Relaxed structures from a DFT study of an N dangling bond (backed by two Si and one Ga) near the interface of Si3N4 on the polar faces of GaN

They can include metastable forms and reference structures, such as a clean host or a free molecule. Learned potentials proposed many of the starting structures, and made any amorphous part.

A reaction's end (Ga75H22N146Si50, charge +1), relaxed in r2SCAN under constraints:
293
Lattice="11.4786 0 0 -0.4415 11.4701 0 -0.2932 -0.2245 23.9293" pbc="T T T"
H 7.261 10.281 0.016
N 10.157 1.233 0.437
N 0.027 6.631 0.544
N 9.177 4.406 0.683
N 1.684 0.432 0.834
N 6.99 1.966 0.788
N 3.836 2.715 0.836
N 0.757 3.567 0.837
N 6.126 4.98 0.764
N 2.166 8.855 0.823
N 10.537 9.635 0.775
N 4.299 11.093 0.774
N 3.055 5.776 0.861
N 8.3 7.354 0.926
N 5.263 8.078 0.89
N 7.417 10.401 1.006
Ga 8.735 2.498 1.243
Ga 10.13 7.841 1.343
Ga 9.232 10.972 1.308
Ga 6.529 0.272 1.435
Ga 3.37 0.901 1.449
Ga 0.4 1.677 1.35
Ga 5.69 3.169 1.404
Ga 10.945 4.875 1.416
Ga 4.748 6.263 1.412
Ga 1.782 7.029 1.358
Ga 0.84 10.181 1.375
Ga 2.58 4.086 1.461
Ga 7.841 5.56 1.458
Ga 3.915 9.338 1.484
Ga 6.996 8.613 1.556
N 0.356 1.737 3.329
N 8.796 2.502 3.261
N 10.967 4.83 3.336
N 1.695 7.087 3.346
N 10.106 7.844 3.305
N 9.221 10.934 3.29
N 6.536 0.194 3.391
N 3.476 0.945 3.399
N 5.657 3.257 3.365
N 2.572 3.999 3.405
N 7.875 5.547 3.377
N 4.816 6.313 3.383
N 3.911 9.361 3.405
N 0.816 10.118 3.351
N 7.003 8.609 3.46
Ga 7.015 1.992 3.949
Ga 1.682 0.446 3.971
Ga 10.09 1.233 3.979
Ga 3.904 2.731 4.018
Ga 0.803 3.505 3.984
Ga 9.21 4.263 3.972
Ga 6.104 5.026 4.014
Ga 3.025 5.804 3.974
Ga -0.05 6.601 4.004
Ga 8.353 7.331 4.01
Ga 5.231 8.08 4.049
Ga 2.123 8.859 4.01
Ga 10.532 9.644 3.964
Ga 7.458 10.424 3.996
Ga 4.348 11.154 4.043
N 1.692 0.448 5.946
N 10.093 1.216 5.945
N 7.014 1.982 5.926
N 0.812 3.502 5.943
N 9.218 4.268 5.925
N 3.027 5.799 5.945
N 10.532 9.641 5.927
N 3.911 2.736 5.973
N 6.122 5.026 5.96
N -0.06 6.579 5.954
N 8.349 7.336 5.954
N 5.232 8.087 5.987
N 2.135 8.869 5.964
N 7.457 10.407 5.951
N 4.351 11.153 5.991
Ga 6.568 0.204 6.587
Ga 3.449 0.956 6.597
Ga 0.38 1.719 6.598
Ga 8.769 2.488 6.579
Ga 5.684 3.238 6.582
Ga 2.581 4.014 6.577
Ga 10.982 4.785 6.567
Ga 7.892 5.545 6.558
Ga 4.792 6.292 6.587
Ga 1.716 7.079 6.579
Ga 10.108 7.872 6.589
Ga 7.011 8.618 6.565
Ga 3.901 9.365 6.593
Ga 0.811 10.145 6.602
Ga 9.219 10.904 6.596
N 8.771 2.492 8.538
N 5.682 3.232 8.544
N 2.584 4.003 8.546
N 11 4.788 8.518
N 7.895 5.554 8.502
N 4.8 6.277 8.545
N 1.727 7.08 8.534
N 10.12 7.893 8.543
N 7.006 8.615 8.515
N 3.904 9.35 8.539
N 6.56 0.191 8.556
N 3.451 0.954 8.56
N 0.39 1.708 8.571
N 0.821 10.141 8.582
N 9.219 10.896 8.56
Ga 9.228 4.294 9.131
Ga -0.051 6.586 9.125
Ga 8.347 7.344 9.113
Ga 5.245 8.075 9.121
Ga 4.331 11.136 9.147
Ga 10.092 1.212 9.182
Ga 7.011 1.974 9.186
Ga 3.913 2.732 9.171
Ga 0.819 3.497 9.188
Ga 6.149 5.013 9.153
Ga 3.025 5.784 9.159
Ga 2.144 8.861 9.188
Ga 7.451 10.385 9.176
Ga 1.71 0.437 9.259
Ga 10.547 9.668 9.268
N 8.368 7.364 11.03
N 10.073 1.22 11.124
N 9.25 4.334 11.055
N 6.166 4.992 11.121
N 3.012 5.76 11.14
N -0.036 6.624 11.056
N 5.25 8.034 11.066
N 4.29 11.09 11.087
N 7.009 1.962 11.169
N 3.92 2.726 11.151
N 0.82 3.49 11.169
N 2.164 8.838 11.166
N 7.432 10.375 11.151
N 1.728 0.418 11.256
N 10.556 9.729 11.309
Ga 6.49 0.148 11.698
Ga 8.806 2.562 11.699
Ga 2.583 3.964 11.744
Ga 11.014 4.853 11.722
Ga 7.926 5.603 11.726
Ga 4.811 6.245 11.676
Ga 1.701 7.063 11.706
Ga 10.108 7.881 11.731
Ga 7.014 8.562 11.69
Ga 3.956 9.289 11.722
Ga 3.502 0.934 11.832
Ga 0.348 1.698 11.842
Ga 5.686 3.228 11.761
Ga 9.124 10.989 11.864
Ga 0.915 10.101 11.973
H 3.817 1.125 13.433
H 0.255 1.561 13.384
N 6.062 -0.05 13.521
N 9.046 2.939 13.534
N 11.063 5.122 13.64
N 8.214 5.736 13.62
N 4.854 6.125 13.603
N 10.062 7.807 13.637
N 6.993 8.191 13.57
H 1.644 4.824 13.664
N 4.102 8.738 13.738
N 5.419 3.189 13.837
N 2.578 4.31 13.83
N 1.535 7.104 13.767
N 8.995 -0.006 13.924
N 1.51 9.766 13.941
H 6.363 3.498 14.118
Si 9.367 4.559 14.054
H 2.041 6.263 14.059
Si 8.445 7.382 14.145
H 4.371 9.684 14.066
Si 5.493 7.605 14.195
Si -0.241 6.731 14.284
Si 4.427 4.69 14.373
Si 5.519 1.296 14.519
H 0.331 2.678 14.511
Si 2.469 8.445 14.503
H 9.288 10.975 14.489
Si 6.931 11.193 14.597
Si 8.8 1.73 14.694
N 7.184 1.413 15.192
Si 0.855 10.566 15.245
N 0.484 3.177 15.391
Si 2.046 3.775 15.441
N 1.543 0.755 15.467
N 9.185 4.323 15.727
N 10.647 10.669 15.668
N 3.358 2.718 15.811
N 8.476 7.868 15.842
N 4.633 0.436 15.882
N 5.695 7.641 15.903
N 6.574 10.179 15.901
N 9.965 1.781 15.977
N -0.401 6.777 16.026
N 4.618 4.851 16.071
Si -0.106 0.855 16.248
N 2.815 8.032 16.158
Si 3.014 1.138 16.263
Si 10.501 3.404 16.267
H 8.997 5.13 16.306
N 1.884 5.222 16.42
Si 7.043 8.596 16.425
Si 9.8 7.602 16.905
Si 4.382 7.927 16.91
N 1.262 9.995 16.882
Si 5.264 10.862 16.91
H 6.394 2.066 17.028
Si 4.509 3.346 16.975
Si 3.387 5.402 17.225
Si 0.422 5.724 17.188
Si -0.39 10.231 17.294
N 4.235 9.577 17.521
Si 2.494 9.165 17.612
N 5.672 2.366 17.69
N 11.002 4.207 17.664
H 6.801 6.049 17.836
N 2.575 1.356 17.903
N 10.291 8.937 17.936
N -0.137 0.35 17.992
N 9.385 6.456 18.097
N 4.036 6.699 18.102
N 7.077 8.78 18.137
N 6.839 0.13 18.152
N 3.46 3.99 18.181
H 2.006 0.624 18.305
N 0.583 6.743 18.597
H 8.71 2.144 18.697
Si 7.915 6.002 18.797
Si 2.65 2.718 18.94
Si 7.366 10.375 18.869
Si 5.895 1.282 19.14
Si 10.03 3.891 19.107
N 9.616 2.21 19.153
N 8.336 4.439 19.348
N 2.095 8.848 19.334
Si 10.359 0.697 19.415
Si 10.547 6.522 19.393
N 8.974 10.687 19.489
Si 10.101 9.308 19.643
Si 6.498 8.138 19.713
Si 4.266 6.287 19.837
N 4.967 -0.062 19.936
Si 1.587 7.269 19.949
N 1.283 3.03 19.965
N 3.809 2.296 20.104
N 10.91 4.991 20.107
N 5.408 4.907 20.158
N 7.486 6.872 20.246
N 2.554 5.863 20.269
N 9.884 7.788 20.326
N 4.887 7.934 20.259
N 6.636 9.767 20.306
N 6.386 2.483 20.351
Si 7.097 4.047 20.442
N 2.134 0.326 20.496
Si 1.112 4.656 20.624
N -0.036 9.897 20.593
Si 1.707 10.071 20.58
Si 3.767 0.738 20.792
Si 4.88 3.372 20.751
Si 4.773 9.746 20.796
N 10.983 0.936 21.135
Si 1.12 1.597 21.059
H -0.396 10.709 21.112
Si 8.679 7.384 21.478
H 0.154 8.238 21.526
N 0.693 7.372 21.564
N 3.129 9.886 21.665
Si 7.249 10.108 21.912
N 8.352 0.297 22.14
N 7.35 4.304 22.175
N 0.77 4.834 22.331
N 8.187 8.759 22.322
N 4.505 3.639 22.408
N 9.532 6.036 22.368
N 5.52 10.155 22.393
H 7.553 0.837 22.495
N 4.072 0.943 22.466
Si 9.795 1.263 22.497
N 1.669 2.303 22.536
N 10.114 3.039 22.516
H 5.482 6.12 22.565
Si -0.174 6.24 22.654
Si 8.959 4.401 22.838
Si 5.775 4.723 22.947
Si 3.421 2.407 23.046
Si 0.373 3.354 23.046
Si 4.044 10.831 22.955
H 1.931 8.628 23.73
H 10.172 9.395 23.683
H 7.95 7.279 23.844
H 5.009 7.906 23.799

A reaction's end (Ga75H22N146Si50, charge +1), relaxed in r2SCAN:
293
Lattice="11.4786 0 0 -0.4415 11.4701 0 -0.2932 -0.2245 23.9293" pbc="T T T"
H 7.246 10.301 0.023
N 10.163 1.231 0.446
N 0.036 6.63 0.545
N 9.186 4.404 0.688
N 1.688 0.433 0.836
N 6.995 1.966 0.793
N 3.843 2.714 0.841
N 0.764 3.565 0.841
N 6.134 4.981 0.765
N 2.17 8.858 0.83
N 10.541 9.636 0.783
N 4.305 11.091 0.783
N 3.059 5.777 0.86
N 8.307 7.355 0.928
N 5.267 8.079 0.893
N 7.42 10.404 1.012
Ga 8.738 2.499 1.255
Ga 10.136 7.842 1.35
Ga 9.235 10.971 1.319
Ga 6.533 0.275 1.449
Ga 0.407 1.677 1.363
Ga 5.695 3.171 1.411
Ga 10.953 4.874 1.423
Ga 4.753 6.263 1.414
Ga 1.789 7.031 1.367
Ga 0.844 10.184 1.385
Ga 3.373 0.901 1.457
Ga 2.587 4.088 1.466
Ga 7.848 5.561 1.462
Ga 3.919 9.338 1.493
Ga 7 8.615 1.56
N 0.358 1.743 3.337
N 8.798 2.506 3.27
N 10.969 4.834 3.341
N 10.108 7.849 3.311
N 9.222 10.94 3.297
N 6.535 0.199 3.401
N 3.475 0.95 3.405
N 5.656 3.262 3.369
N 2.572 4.005 3.407
N 7.877 5.551 3.38
N 4.816 6.319 3.383
N 1.695 7.092 3.351
N 3.911 9.366 3.411
N 0.817 10.126 3.359
N 7.004 8.614 3.463
Ga 1.683 0.452 3.986
Ga 10.093 1.239 3.989
Ga 7.014 1.998 3.958
Ga 3.902 2.736 4.025
Ga 0.805 3.511 3.996
Ga 9.212 4.269 3.981
Ga 6.103 5.032 4.018
Ga 3.026 5.809 3.981
Ga -0.05 6.605 4.014
Ga 8.353 7.337 4.014
Ga 2.123 8.865 4.019
Ga 10.533 9.649 3.973
Ga 7.458 10.429 4.003
Ga 5.23 8.085 4.055
Ga 4.345 11.159 4.053
N 7.008 1.99 5.93
N 9.216 4.278 5.934
N 3.022 5.809 5.946
N 10.531 9.651 5.935
N 1.689 0.46 5.959
N 10.094 1.227 5.954
N 3.903 2.746 5.976
N 0.81 3.513 5.954
N 6.115 5.036 5.96
N -0.065 6.586 5.963
N 8.345 7.348 5.956
N 5.227 8.099 5.989
N 2.131 8.879 5.969
N 7.455 10.417 5.956
N 4.343 11.163 5.998
Ga 6.561 0.211 6.591
Ga 3.446 0.969 6.615
Ga 0.381 1.734 6.617
Ga 8.764 2.495 6.58
Ga 5.674 3.247 6.585
Ga 2.579 4.027 6.592
Ga 10.981 4.792 6.586
Ga 7.885 5.557 6.557
Ga 4.784 6.304 6.593
Ga 1.714 7.09 6.588
Ga 10.104 7.882 6.594
Ga 7.004 8.628 6.569
Ga 3.895 9.374 6.606
Ga 0.81 10.155 6.615
Ga 9.217 10.914 6.603
N 8.759 2.5 8.536
N 5.666 3.241 8.539
N 10.993 4.795 8.544
N 7.88 5.57 8.498
N 4.788 6.295 8.543
N 1.719 7.095 8.534
N 10.11 7.91 8.548
N 6.997 8.631 8.516
N 3.893 9.362 8.549
N 6.548 0.197 8.556
N 3.445 0.972 8.575
N 0.391 1.73 8.595
N 2.58 4.024 8.553
N 0.819 10.156 8.593
N 9.216 10.914 8.567
Ga 9.203 4.303 9.115
Ga 6.126 5.022 9.142
Ga -0.052 6.609 9.126
Ga 8.334 7.36 9.108
Ga 5.235 8.088 9.132
Ga 10.088 1.232 9.185
Ga 6.991 1.981 9.175
Ga 3.898 2.755 9.206
Ga 0.838 3.516 9.225
Ga 3.015 5.805 9.188
Ga 2.136 8.866 9.214
Ga 7.444 10.4 9.176
Ga 4.319 11.146 9.164
Ga 1.709 0.449 9.279
Ga 10.547 9.686 9.271
N 9.195 4.342 11.048
N 8.344 7.383 11.03
N 10.066 1.247 11.131
N 6.988 1.961 11.147
N 6.137 4.99 11.096
N 3.006 5.807 11.14
N -0.057 6.645 11.055
N 5.247 8.053 11.074
N 7.432 10.396 11.149
N 4.277 11.099 11.106
N 3.894 2.763 11.167
N 0.833 3.529 11.228
N 2.147 8.841 11.179
N 1.723 0.438 11.277
N 10.557 9.748 11.315
Ga 10.968 4.866 11.604
Ga 6.479 0.154 11.702
Ga 8.764 2.559 11.674
Ga 7.862 5.629 11.689
Ga 4.798 6.257 11.695
Ga 10.087 7.908 11.709
Ga 6.997 8.593 11.696
Ga 3.935 9.29 11.739
Ga 3.502 0.973 11.849
Ga 0.35 1.72 11.847
Ga 5.668 3.224 11.759
Ga 1.685 7.06 11.795
Ga 9.128 11.003 11.848
Ga 2.604 4.058 11.912
Ga 0.929 10.113 12.002
H 0.193 1.547 13.389
N 6.096 -0.035 13.533
H 3.847 1.146 13.45
N 8.929 2.943 13.538
N 10.811 5.191 13.555
N 8.083 5.77 13.614
N 5.013 6.103 13.595
N 9.997 7.813 13.625
N 6.984 8.279 13.592
N 1.412 7.133 13.743
N 4.059 8.685 13.742
N 5.573 3.136 13.844
N 2.949 4.279 13.794
N 9.02 -0.013 13.93
H 0.007 4.526 13.965
Si 9.164 4.565 14.007
N 1.56 9.818 13.963
H 6.548 3.369 14.065
Si 8.393 7.414 14.141
H 4.275 9.625 14.113
Si -0.204 6.831 14.181
Si 5.492 7.61 14.189
Si 4.562 4.645 14.342
H 0.448 2.665 14.44
Si 5.551 1.307 14.531
Si 2.394 8.352 14.482
H 9.316 10.955 14.475
Si 6.946 11.167 14.611
Si 8.823 1.692 14.685
N 0.553 3.406 15.142
N 7.236 1.374 15.248
Si 2.186 3.899 15.26
Si 0.881 10.599 15.253
N 1.497 0.807 15.507
N 9.361 4.483 15.693
N 10.655 10.637 15.689
N 3.361 2.723 15.84
N 4.639 0.44 15.893
N 10.068 1.844 15.915
H 10.233 5.83 15.89
N 5.687 7.64 15.902
N 8.463 7.856 15.858
N 6.581 10.169 15.923
N 10.975 6.63 16.008
N 4.718 4.812 16.078
Si 10.646 3.436 16.176
N 2.792 8.034 16.172
Si -0.127 0.799 16.288
Si 3.007 1.163 16.277
H 8.565 4.557 16.313
N 1.963 5.246 16.406
Si 7.023 8.587 16.439
Si 4.369 7.918 16.901
N 1.284 10.023 16.895
Si 5.263 10.859 16.915
H 6.409 2.016 17.045
Si 4.539 3.317 16.97
Si 9.741 7.614 16.963
Si 3.472 5.378 17.204
Si 0.544 5.673 17.235
Si -0.361 10.205 17.31
N 4.245 9.567 17.528
N 11.091 4.162 17.635
Si 2.509 9.165 17.607
N 5.699 2.34 17.707
H 6.828 6.024 17.84
N 2.589 1.341 17.925
N -0.152 0.319 18.01
N 10.319 8.911 17.952
N 9.402 6.427 18.116
N 4.073 6.686 18.1
N 6.852 0.108 18.17
N 3.504 3.983 18.19
N 7.096 8.754 18.152
H 2.063 0.594 18.354
N 0.612 6.742 18.585
H 8.685 2.136 18.815
Si 7.93 5.977 18.816
Si 2.679 2.716 18.938
Si 7.371 10.352 18.883
N 9.643 2.193 19.143
Si 10.07 3.864 19.086
Si 5.907 1.262 19.152
N 8.364 4.408 19.341
N 2.105 8.841 19.337
Si 10.365 0.673 19.44
Si 10.575 6.507 19.396
N 8.983 10.659 19.507
Si 6.507 8.116 19.726
Si 10.114 9.294 19.672
Si 4.289 6.265 19.829
N 4.978 -0.082 19.951
N 1.309 3.018 19.971
Si 1.619 7.261 19.956
N 3.832 2.281 20.108
N 10.946 4.971 20.08
N 5.436 4.888 20.16
N 2.573 5.847 20.27
N 7.503 6.851 20.257
N 9.904 7.766 20.331
N 4.898 7.912 20.273
N 6.645 9.744 20.32
N 6.41 2.46 20.364
Si 7.12 4.023 20.448
N 2.148 0.312 20.508
Si 1.142 4.64 20.631
N -0.021 9.884 20.61
Si 1.725 10.058 20.592
Si 3.782 0.727 20.8
Si 4.902 3.355 20.756
Si 4.784 9.728 20.81
N 10.997 0.92 21.147
Si 1.136 1.587 21.065
H -0.378 10.7 21.128
Si 8.698 7.365 21.486
H 0.177 8.225 21.526
N 0.711 7.356 21.559
N 3.141 9.868 21.68
Si 7.263 10.091 21.923
N 8.366 0.282 22.146
N 7.368 4.293 22.178
N 0.781 4.823 22.331
N 8.21 8.744 22.323
N 4.52 3.63 22.41
N 9.553 6.018 22.363
N 5.533 10.14 22.406
H 7.566 0.822 22.499
N 4.083 0.933 22.473
Si 9.806 1.252 22.514
N 1.681 2.295 22.541
N 10.127 3.028 22.519
H 5.498 6.112 22.558
Si -0.157 6.23 22.661
Si 8.973 4.388 22.845
Si 5.788 4.717 22.948
Si 4.056 10.823 22.967
Si 3.434 2.399 23.052
Si 0.385 3.344 23.052
H 1.936 8.632 23.738
H 10.177 9.397 23.691
H 7.956 7.284 23.847
H 5.012 7.909 23.802

A reaction's end (Ga75H22N146Si50, charge +1), relaxed in r2SCAN:
293
Lattice="11.4786 0 0 -0.4415 11.4701 0 -0.2932 -0.2245 23.9293" pbc="T T T"
H 7.237 10.302 0.018
N 10.159 1.235 0.438
N 0.032 6.632 0.54
N 9.182 4.407 0.682
N 1.685 0.436 0.834
N 6.991 1.969 0.791
N 3.838 2.717 0.836
N 0.761 3.569 0.833
N 6.129 4.983 0.761
N 2.166 8.86 0.825
N 10.537 9.638 0.776
N 4.301 11.095 0.778
N 3.056 5.779 0.859
N 8.302 7.358 0.923
N 5.263 8.081 0.889
N 7.415 10.406 1.006
Ga 8.735 2.502 1.245
Ga 10.133 7.843 1.341
Ga 9.23 10.974 1.308
Ga 6.528 0.277 1.442
Ga 0.401 1.681 1.353
Ga 5.691 3.174 1.405
Ga 10.949 4.877 1.415
Ga 4.75 6.265 1.409
Ga 1.784 7.032 1.36
Ga 0.84 10.185 1.377
Ga 3.37 0.905 1.451
Ga 2.582 4.089 1.461
Ga 7.844 5.563 1.455
Ga 3.915 9.341 1.486
Ga 6.997 8.617 1.553
N 0.353 1.744 3.331
N 8.793 2.507 3.264
N 10.965 4.835 3.336
N 1.691 7.092 3.347
N 10.104 7.849 3.304
N 9.218 10.94 3.29
N 6.531 0.2 3.396
N 3.471 0.951 3.401
N 5.652 3.263 3.366
N 2.568 4.005 3.404
N 7.872 5.552 3.376
N 4.812 6.319 3.381
N 3.907 9.366 3.406
N 0.813 10.125 3.354
N 7 8.615 3.458
Ga 1.678 0.452 3.977
Ga 10.088 1.239 3.981
Ga 7.01 1.999 3.951
Ga 3.899 2.737 4.021
Ga 0.8 3.511 3.989
Ga 9.208 4.269 3.973
Ga 6.1 5.032 4.013
Ga 3.022 5.809 3.975
Ga -0.054 6.605 4.007
Ga 8.349 7.337 4.008
Ga 5.227 8.086 4.049
Ga 2.119 8.864 4.012
Ga 10.528 9.649 3.964
Ga 7.454 10.43 3.996
Ga 4.342 11.159 4.046
N 10.089 1.225 5.948
N 7.004 1.989 5.926
N 0.806 3.512 5.949
N 9.211 4.276 5.928
N 3.019 5.807 5.945
N 10.525 9.649 5.927
N 1.684 0.458 5.953
N 3.899 2.744 5.976
N 6.112 5.034 5.958
N -0.069 6.585 5.957
N 8.34 7.346 5.951
N 5.224 8.097 5.986
N 2.127 8.877 5.964
N 7.451 10.416 5.952
N 4.34 11.161 5.993
Ga 6.557 0.21 6.586
Ga 3.442 0.964 6.607
Ga 0.375 1.731 6.607
Ga 8.76 2.494 6.574
Ga 5.672 3.245 6.58
Ga 2.574 4.025 6.587
Ga 10.975 4.791 6.576
Ga 7.881 5.555 6.552
Ga 4.782 6.302 6.589
Ga 1.709 7.087 6.582
Ga 10.099 7.88 6.588
Ga 7.002 8.627 6.564
Ga 3.892 9.372 6.599
Ga 0.804 10.152 6.605
Ga 9.212 10.913 6.596
N 8.756 2.498 8.532
N 5.665 3.239 8.541
N 10.986 4.793 8.534
N 7.877 5.567 8.495
N 4.786 6.29 8.544
N 1.715 7.089 8.533
N 10.106 7.906 8.542
N 6.994 8.628 8.513
N 3.89 9.358 8.544
N 6.544 0.196 8.553
N 3.441 0.965 8.569
N 0.383 1.726 8.586
N 2.574 4.019 8.559
N 0.812 10.149 8.582
N 9.211 10.91 8.562
Ga 9.2 4.301 9.115
Ga 6.128 5.021 9.143
Ga -0.06 6.603 9.121
Ga 8.332 7.357 9.108
Ga 5.233 8.086 9.127
Ga 10.081 1.227 9.182
Ga 6.993 1.978 9.174
Ga 3.897 2.744 9.187
Ga 0.82 3.512 9.209
Ga 3.013 5.805 9.18
Ga 2.131 8.865 9.203
Ga 7.441 10.399 9.173
Ga 4.317 11.141 9.16
Ga 1.7 0.442 9.267
Ga 10.541 9.68 9.267
N 9.196 4.341 11.044
N -0.063 6.635 11.047
N 8.344 7.378 11.028
N 10.059 1.244 11.128
N 6.141 4.989 11.105
N 5.244 8.048 11.071
N 7.426 10.397 11.146
N 4.276 11.093 11.102
N 6.989 1.963 11.151
N 3.899 2.744 11.166
N 0.817 3.522 11.223
N 3.006 5.797 11.152
N 2.144 8.838 11.168
N 1.71 0.426 11.257
N 10.549 9.742 11.307
Ga 10.953 4.87 11.639
Ga 6.474 0.155 11.702
Ga 8.772 2.566 11.689
Ga 5.673 3.222 11.749
Ga 7.876 5.627 11.706
Ga 4.809 6.259 11.692
Ga 10.088 7.9 11.719
Ga 7.001 8.591 11.69
Ga 3.932 9.286 11.736
Ga 0.342 1.703 11.842
Ga 2.601 4.02 11.8
Ga 1.664 7.069 11.779
Ga 3.482 0.942 11.853
Ga 9.123 10.999 11.853
Ga 0.916 10.102 11.994
H 3.732 1.119 13.431
H 0.211 1.548 13.384
N 6.1 -0.007 13.537
N 8.936 2.953 13.544
N 10.797 5.191 13.579
N 8.081 5.781 13.627
N 5.003 6.124 13.606
N 10.015 7.811 13.621
N 6.995 8.292 13.584
N 1.446 7.068 13.737
N 4.063 8.692 13.737
N 2.907 4.444 13.847
H 2.546 5.418 13.765
N 9.025 -0.008 13.924
N 5.552 3.149 13.863
H -0.025 4.514 13.996
N 1.541 9.779 13.953
H 6.535 3.388 14.057
Si 9.144 4.572 14.077
Si 8.412 7.425 14.145
H 4.26 9.634 14.112
Si 5.506 7.639 14.193
Si -0.211 6.823 14.263
Si 4.641 4.679 14.402
H 0.456 2.652 14.462
Si 2.394 8.332 14.48
H 9.323 10.963 14.472
Si 5.607 1.314 14.574
Si 6.962 11.164 14.606
Si 8.835 1.71 14.7
N 0.545 3.394 15.163
Si 0.887 10.583 15.246
N 7.254 1.372 15.266
Si 2.147 3.887 15.362
N 1.52 0.796 15.483
N 9.197 4.33 15.745
N 10.667 10.637 15.676
N 3.374 2.742 15.794
N 8.478 7.863 15.85
N 4.654 0.461 15.89
N 10.093 1.832 15.9
N 5.7 7.65 15.902
N 6.59 10.172 15.919
N -0.378 6.786 16.01
N 4.737 4.832 16.112
Si 10.594 3.455 16.183
N 2.81 8.029 16.165
Si -0.108 0.796 16.277
Si 3.018 1.171 16.253
H 9.036 5.12 16.357
N 1.961 5.26 16.417
Si 7.047 8.588 16.443
Si 9.811 7.586 16.898
Si 4.383 7.931 16.901
N 1.292 10.023 16.887
Si 5.277 10.864 16.918
Si 4.544 3.33 16.981
H 6.433 2.057 17.064
Si 3.463 5.398 17.228
Si 0.491 5.754 17.167
Si -0.36 10.195 17.3
N 4.247 9.58 17.518
N 11.075 4.207 17.612
Si 2.511 9.164 17.604
N 5.694 2.349 17.71
H 6.82 6.042 17.83
N 2.59 1.368 17.897
N 10.309 8.913 17.94
N -0.137 0.317 17.998
N 9.404 6.432 18.085
N 4.078 6.704 18.107
N 6.854 0.119 18.167
N 3.493 3.985 18.18
N 7.089 8.767 18.151
H 2.049 0.619 18.306
N 0.607 6.748 18.59
H 8.726 2.14 18.692
Si 7.931 5.988 18.793
Si 2.672 2.722 18.939
Si 7.375 10.361 18.881
N 9.649 2.203 19.112
Si 10.062 3.883 19.058
Si 5.91 1.268 19.155
N 8.359 4.423 19.334
N 2.111 8.847 19.332
Si 10.367 0.683 19.419
Si 10.568 6.511 19.378
N 8.984 10.671 19.496
Si 10.112 9.294 19.646
Si 6.509 8.125 19.723
Si 4.287 6.28 19.841
N 4.979 -0.073 19.947
Si 1.609 7.267 19.946
N 1.304 3.025 19.962
N 3.829 2.288 20.102
N 10.934 4.974 20.074
N 5.428 4.897 20.159
N 7.502 6.857 20.244
N 2.572 5.857 20.264
N 9.899 7.77 20.318
N 4.9 7.925 20.277
N 6.645 9.755 20.316
N 6.407 2.471 20.362
Si 7.12 4.036 20.438
N 2.145 0.321 20.492
Si 1.129 4.65 20.616
N -0.024 9.888 20.594
Si 1.72 10.065 20.58
Si 3.778 0.732 20.795
Si 4.9 3.362 20.753
Si 4.784 9.735 20.807
N 10.991 0.933 21.132
Si 1.131 1.593 21.054
H -0.385 10.699 21.113
Si 8.696 7.37 21.474
H 0.17 8.231 21.521
N 0.708 7.365 21.559
N 3.138 9.88 21.672
Si 7.262 10.096 21.919
N 8.364 0.287 22.141
N 7.363 4.302 22.172
N 0.778 4.829 22.321
N 8.205 8.745 22.319
N 4.516 3.635 22.407
N 9.549 6.024 22.359
N 5.53 10.148 22.403
H 7.564 0.825 22.496
N 4.078 0.94 22.468
Si 9.803 1.259 22.5
N 1.676 2.299 22.534
N 10.122 3.034 22.515
H 5.492 6.119 22.558
Si -0.16 6.236 22.651
Si 8.97 4.395 22.837
Si 5.785 4.722 22.943
Si 3.428 2.405 23.046
Si 0.381 3.351 23.042
Si 4.051 10.829 22.96
H 1.931 8.632 23.733
H 10.173 9.398 23.684
H 7.953 7.286 23.841
H 5.008 7.91 23.798
